Relaxed structures: Fe7Al2

In Fe7Al2, every Fe atom was replaced by Cr, Mn, Co or Ru. Each began in the structure of Fe7Al2, and the atoms and the lattice relaxed within its symmetry.

Fe7Al2 (P-3m1), spin-polarized, relaxed in HSE03 (doubtful):
{"group": "P-3m1", "cell": {"a": 4.185, "c": 7.549}, "sites": [["Al", "2d", "1/3", "2/3", 0.7816], ["Fe", "1a", 0, 0, 0], ["Fe", "2c", 0, 0, 0.3408], ["Fe", "2d", "1/3", "2/3", 0.112], ["Fe", "2d", "1/3", "2/3", 0.4356]]}

Cr7Al2 (P-3m1), relaxed in r2SCAN:
{"group": "P-3m1", "cell": {"a": 4.096, "c": 7.396}, "sites": [["Al", "2d", "1/3", "2/3", 0.7729], ["Cr", "1a", 0, 0, 0], ["Cr", "2c", 0, 0, 0.3476], ["Cr", "2d", "1/3", "2/3", 0.1116], ["Cr", "2d", "1/3", "2/3", 0.4214]]}

Cr7Al2 (P-3m1), relaxed in HSE03:
{"group": "P-3m1", "cell": {"a": 4.073, "c": 7.375}, "sites": [["Al", "2d", "1/3", "2/3", 0.7732], ["Cr", "1a", 0, 0, 0], ["Cr", "2c", 0, 0, 0.3484], ["Cr", "2d", "1/3", "2/3", 0.1113], ["Cr", "2d", "1/3", "2/3", 0.4184]]}

Cr7Al2 (P-3m1), relaxed in HSE06:
{"group": "P-3m1", "cell": {"a": 4.069, "c": 7.373}, "sites": [["Al", "2d", "1/3", "2/3", 0.7731], ["Cr", "1a", 0, 0, 0], ["Cr", "2c", 0, 0, 0.3484], ["Cr", "2d", "1/3", "2/3", 0.111], ["Cr", "2d", "1/3", "2/3", 0.418]]}

Mn7Al2 (P-3m1), spin-polarized, relaxed in r2SCAN (doubtful):
{"group": "P-3m1", "cell": {"a": 4.194, "c": 7.864}, "sites": [["Al", "2d", "1/3", "2/3", 0.7839], ["Mn", "1a", 0, 0, 0], ["Mn", "2c", 0, 0, 0.3321], ["Mn", "2d", "1/3", "2/3", 0.0997], ["Mn", "2d", "1/3", "2/3", 0.4337]]}

Mn7Al2 (P-3m1), spin-polarized, relaxed in HSE03 (doubtful):
{"group": "P-3m1", "cell": {"a": 4.528, "c": 8.416}, "sites": [["Al", "2d", "1/3", "2/3", 0.7874], ["Mn", "1a", 0, 0, 0], ["Mn", "2c", 0, 0, 0.3354], ["Mn", "2d", "1/3", "2/3", 0.1209], ["Mn", "2d", "1/3", "2/3", 0.4603]]}

Mn7Al2 (P-3m1), spin-polarized, relaxed in HSE06 (doubtful):
{"group": "P-3m1", "cell": {"a": 4.527, "c": 8.42}, "sites": [["Al", "2d", "1/3", "2/3", 0.7868], ["Mn", "1a", 0, 0, 0], ["Mn", "2c", 0, 0, 0.3355], ["Mn", "2d", "1/3", "2/3", 0.1211], ["Mn", "2d", "1/3", "2/3", 0.4598]]}

Co7Al2 (P-3m1), spin-polarized, relaxed in r2SCAN:
{"group": "P-3m1", "cell": {"a": 4.0, "c": 7.375}, "sites": [["Al", "2d", "1/3", "2/3", 0.7788], ["Co", "1a", 0, 0, 0], ["Co", "2c", 0, 0, 0.3356], ["Co", "2d", "1/3", "2/3", 0.1096], ["Co", "2d", "1/3", "2/3", 0.4431]]}

Co7Al2 (P-3m1), spin-polarized, relaxed in HSE03 (doubtful):
{"group": "P-3m1", "cell": {"a": 4.072, "c": 7.503}, "sites": [["Al", "2d", "1/3", "2/3", 0.777], ["Co", "1a", 0, 0, 0], ["Co", "2c", 0, 0, 0.3368], ["Co", "2d", "1/3", "2/3", 0.1079], ["Co", "2d", "1/3", "2/3", 0.4354]]}

Co7Al2 (P-3m1), spin-polarized, relaxed in HSE06 (doubtful):
{"group": "P-3m1", "cell": {"a": 4.07, "c": 7.498}, "sites": [["Al", "2d", "1/3", "2/3", 0.7769], ["Co", "1a", 0, 0, 0], ["Co", "2c", 0, 0, 0.3366], ["Co", "2d", "1/3", "2/3", 0.1076], ["Co", "2d", "1/3", "2/3", 0.4354]]}

Ru7Al2 (P-3m1), spin-polarized, relaxed in HSE06 (doubtful):
{"group": "P-3m1", "cell": {"a": 4.257, "c": 7.807}, "sites": [["Al", "2d", "1/3", "2/3", 0.7963], ["Ru", "1a", 0, 0, 0], ["Ru", "2c", 0, 0, 0.3363], ["Ru", "2d", "1/3", "2/3", 0.1229], ["Ru", "2d", "1/3", "2/3", 0.4785]]}

Ru7Al2 (P-3m1), held on the lattice of Fe7Al2, spin-polarized, relaxed in r2SCAN (doubtful):
{"group": "P-3m1", "cell": {"a": 4.096, "c": 7.456}, "sites": [["Al", "2d", "1/3", "2/3", 0.7952], ["Ru", "1a", 0, 0, 0], ["Ru", "2c", 0, 0, 0.3319], ["Ru", "2d", "1/3", "2/3", 0.1225], ["Ru", "2d", "1/3", "2/3", 0.4759]]}

Ru7Al2 (P-3m1), held on the lattice of Fe7Al2, spin-polarized, relaxed in HSE03 (doubtful):
{"group": "P-3m1", "cell": {"a": 4.18, "c": 7.564}, "sites": [["Al", "2d", "1/3", "2/3", 0.7956], ["Ru", "1a", 0, 0, 0], ["Ru", "2c", 0, 0, 0.3339], ["Ru", "2d", "1/3", "2/3", 0.1225], ["Ru", "2d", "1/3", "2/3", 0.4769]]}

Ru7Al2 (P-3m1), held on the lattice of Fe7Al2, spin-polarized, relaxed in HSE06 (doubtful):
{"group": "P-3m1", "cell": {"a": 4.183, "c": 7.548}, "sites": [["Al", "2d", "1/3", "2/3", 0.7959], ["Ru", "1a", 0, 0, 0], ["Ru", "2c", 0, 0, 0.3337], ["Ru", "2d", "1/3", "2/3", 0.1227], ["Ru", "2d", "1/3", "2/3", 0.4769]]}
